Relaxed structures: AlInWO6

Biaxial strain was applied to AlInWO6 in the (10-10) plane. Positive strain is tensile. The atoms and the rest of the lattice relaxed, so that the only stress is the imposed one.

AlInWO6 (P312), relaxed in r2SCAN (our DFT code):
{"group": "P312", "cell": {"a": 5.001, "c": 4.364}, "sites": [["Al", "1e", "2/3", "1/3", 0], ["In", "1c", "1/3", "2/3", 0], ["O", "6l", 0.333, 0.0335, 0.2486], ["W", "1b", 0, 0, 0.5]]}

AlInWO6 (P312), relaxed in BEEF-vdW (VASP):
{"group": "P312", "cell": {"a": 5.069, "c": 4.411}, "sites": [["Al", "1e", "2/3", "1/3", 0], ["In", "1c", "1/3", "2/3", 0], ["O", "6l", 0.3331, 0.0343, 0.2488], ["W", "1b", 0, 0, 0.5]]}

AlInWO6 (P312), -2% biaxial strain in the (10-10) plane, relaxed in r2SCAN (our DFT code):
{"group": "C2", "cell": {"a": 4.901, "b": 8.804, "c": 4.276, "beta": 90.0}, "sites": [["Al", "2a", 0, 0.6657, 0], ["In", "2a", 0, 0.3342, 0], ["O", "4c", 0.133, 0.8332, 0.75], ["O", "4c", 0.1794, 0.5171, 0.7509], ["O", "4c", 0.1818, 0.1496, 0.7523], ["W", "2b", 0, 0.0001, 0.5]]}

AlInWO6 (P312), -2% biaxial strain in the (10-10) plane, relaxed in PBEsol (our DFT code):
{"group": "C2", "cell": {"a": 4.905, "b": 8.815, "c": 4.275, "beta": 90.0}, "sites": [["Al", "2a", 0, 0.6658, 0], ["In", "2a", 0, 0.3344, 0], ["O", "4c", 0.1326, 0.8332, 0.7496], ["O", "4c", 0.1792, 0.5172, 0.7505], ["O", "4c", 0.1817, 0.1495, 0.752], ["W", "2b", 0, 0.0001, 0.5]]}

AlInWO6 (P312), -2% biaxial strain in the (10-10) plane, relaxed in BEEF-vdW (VASP):
{"group": "C2", "cell": {"a": 4.968, "b": 8.92, "c": 4.323, "beta": 90.0}, "sites": [["Al", "2a", 0, 0.6656, 0], ["In", "2a", 0, 0.3343, 0], ["O", "4c", 0.1326, 0.8332, 0.7498], ["O", "4c", 0.1799, 0.5175, 0.7509], ["O", "4c", 0.1825, 0.1493, 0.7522], ["W", "2b", 0, 0.0002, 0.5]]}

AlInWO6 (P312), -1% biaxial strain in the (10-10) plane, relaxed in r2SCAN (our DFT code):
{"group": "C2", "cell": {"a": 4.951, "b": 8.732, "c": 4.32, "beta": 90.0}, "sites": [["Al", "2a", 0, 0.6662, 0], ["In", "2a", 0, 0.3338, 0], ["O", "4c", 0.1331, 0.8334, 0.7507], ["O", "4c", 0.1816, 0.5169, 0.7511], ["O", "4c", 0.1826, 0.1497, 0.7519], ["W", "2b", 0, 0.0001, 0.5]]}

AlInWO6 (P312), -1% biaxial strain in the (10-10) plane, relaxed in PBEsol (our DFT code):
{"group": "C2", "cell": {"a": 4.955, "b": 8.74, "c": 4.319, "beta": 90.0}, "sites": [["Al", "2a", 0, 0.6662, 0], ["In", "2a", 0, 0.3339, 0], ["O", "4c", 0.1327, 0.8333, 0.7504], ["O", "4c", 0.1816, 0.5171, 0.7507], ["O", "4c", 0.1826, 0.1495, 0.7516], ["W", "2b", 0, 0.0001, 0.5]]}

AlInWO6 (P312), -1% biaxial strain in the (10-10) plane, relaxed in BEEF-vdW (VASP):
{"group": "C2", "cell": {"a": 5.018, "b": 8.848, "c": 4.367, "beta": 90.0}, "sites": [["Al", "2a", 0, 0.6661, 0], ["In", "2a", 0, 0.3338, 0], ["O", "4c", 0.1325, 0.8333, 0.7506], ["O", "4c", 0.182, 0.5173, 0.751], ["O", "4c", 0.1832, 0.1494, 0.7518], ["W", "2b", 0, 0.0001, 0.5]]}

AlInWO6 (P312), +1% biaxial strain in the (10-10) plane, relaxed in r2SCAN (our DFT code):
{"group": "C2", "cell": {"a": 5.051, "b": 8.595, "c": 4.407, "beta": 90.0}, "sites": [["Al", "2a", 0, 0.3327, 0], ["In", "2a", 0, 0.6672, 0], ["O", "4c", 0.1328, 0.1664, 0.2481], ["O", "4c", 0.1837, 0.8501, 0.2493], ["O", "4c", 0.1859, 0.4835, 0.2483], ["W", "2b", 0, 0.0001, 0.5]]}

AlInWO6 (P312), +1% biaxial strain in the (10-10) plane, relaxed in PBEsol (our DFT code):
{"group": "C2", "cell": {"a": 5.055, "b": 8.601, "c": 4.406, "beta": 90.0}, "sites": [["Al", "2a", 0, 0.3328, 0], ["In", "2a", 0, 0.6672, 0], ["O", "4c", 0.1326, 0.1664, 0.2484], ["O", "4c", 0.184, 0.8503, 0.2496], ["O", "4c", 0.1861, 0.4833, 0.2486], ["W", "2b", 0, 0.0001, 0.5]]}

AlInWO6 (P312), +1% biaxial strain in the (10-10) plane, relaxed in BEEF-vdW (VASP):
{"group": "C2", "cell": {"a": 5.12, "b": 8.714, "c": 4.455, "beta": 90.0}, "sites": [["Al", "2a", 0, 0.3327, 0], ["In", "2a", 0, 0.6672, 0], ["O", "4c", 0.1319, 0.1665, 0.2482], ["O", "4c", 0.184, 0.8505, 0.2494], ["O", "4c", 0.186, 0.483, 0.2484], ["W", "2b", 0, 0.0001, 0.5]]}

AlInWO6 (P312), +2% biaxial strain in the (10-10) plane, relaxed in r2SCAN (our DFT code):
{"group": "C2", "cell": {"a": 5.101, "b": 8.532, "c": 4.451, "beta": 90.0}, "sites": [["Al", "2a", 0, 0.3321, 0], ["In", "2a", 0, 0.6677, 0], ["O", "4c", 0.1324, 0.1663, 0.2476], ["O", "4c", 0.184, 0.85, 0.2501], ["O", "4c", 0.1879, 0.4837, 0.2479], ["W", "2b", 0, 0.0002, 0.5]]}

AlInWO6 (P312), +2% biaxial strain in the (10-10) plane, relaxed in PBEsol (our DFT code):
{"group": "C2", "cell": {"a": 5.105, "b": 8.537, "c": 4.45, "beta": 90.0}, "sites": [["Al", "2a", 0, 0.3322, 0], ["In", "2a", 0, 0.6679, 0], ["O", "4c", 0.1323, 0.1663, 0.248], ["O", "4c", 0.1844, 0.8501, 0.2505], ["O", "4c", 0.1884, 0.4836, 0.248], ["W", "2b", 0, 0.0001, 0.5]]}

AlInWO6 (P312), +2% biaxial strain in the (10-10) plane, relaxed in BEEF-vdW (VASP):
{"group": "C2", "cell": {"a": 5.17, "b": 8.652, "c": 4.499, "beta": 90.0}, "sites": [["Al", "2a", 0, 0.3319, 0], ["In", "2a", 0, 0.6677, 0], ["O", "4c", 0.1314, 0.1664, 0.2477], ["O", "4c", 0.1842, 0.8504, 0.2502], ["O", "4c", 0.1879, 0.4833, 0.2481], ["W", "2b", 0, 0.0002, 0.5]]}

AlInWO6 (P312), +2% biaxial strain in the (10-10) plane, other dimensions held, relaxed in r2SCAN (our DFT code):
{"group": "C2", "cell": {"a": 5.101, "b": 8.662, "c": 4.451, "beta": 90.0}, "sites": [["Al", "2a", 0, 0.3325, 0], ["In", "2a", 0, 0.6672, 0], ["O", "4c", 0.1321, 0.1656, 0.2478], ["O", "4c", 0.1824, 0.8507, 0.2492], ["O", "4c", 0.1874, 0.4837, 0.248], ["W", "2b", 0, 0.0001, 0.5]]}

AlInWO6 (P312), +2% biaxial strain in the (10-10) plane, other dimensions held, relaxed in PBEsol (our DFT code):
{"group": "C2", "cell": {"a": 5.105, "b": 8.669, "c": 4.45, "beta": 90.0}, "sites": [["Al", "2a", 0, 0.3326, 0], ["In", "2a", 0, 0.6673, 0], ["O", "4c", 0.1319, 0.1655, 0.2481], ["O", "4c", 0.1826, 0.8509, 0.2494], ["O", "4c", 0.1878, 0.4836, 0.2483], ["W", "2b", 0, 0.0001, 0.5]]}

AlInWO6 (P312), +2% biaxial strain in the (10-10) plane, other dimensions held, relaxed in BEEF-vdW (VASP):
{"group": "C2", "cell": {"a": 5.17, "b": 8.78, "c": 4.499, "beta": 90.0}, "sites": [["Al", "2a", 0, 0.3324, 0], ["In", "2a", 0, 0.6672, 0], ["O", "4c", 0.1311, 0.1657, 0.2479], ["O", "4c", 0.1828, 0.8511, 0.2493], ["O", "4c", 0.1876, 0.4833, 0.2482], ["W", "2b", 0, 0.0001, 0.5]]}
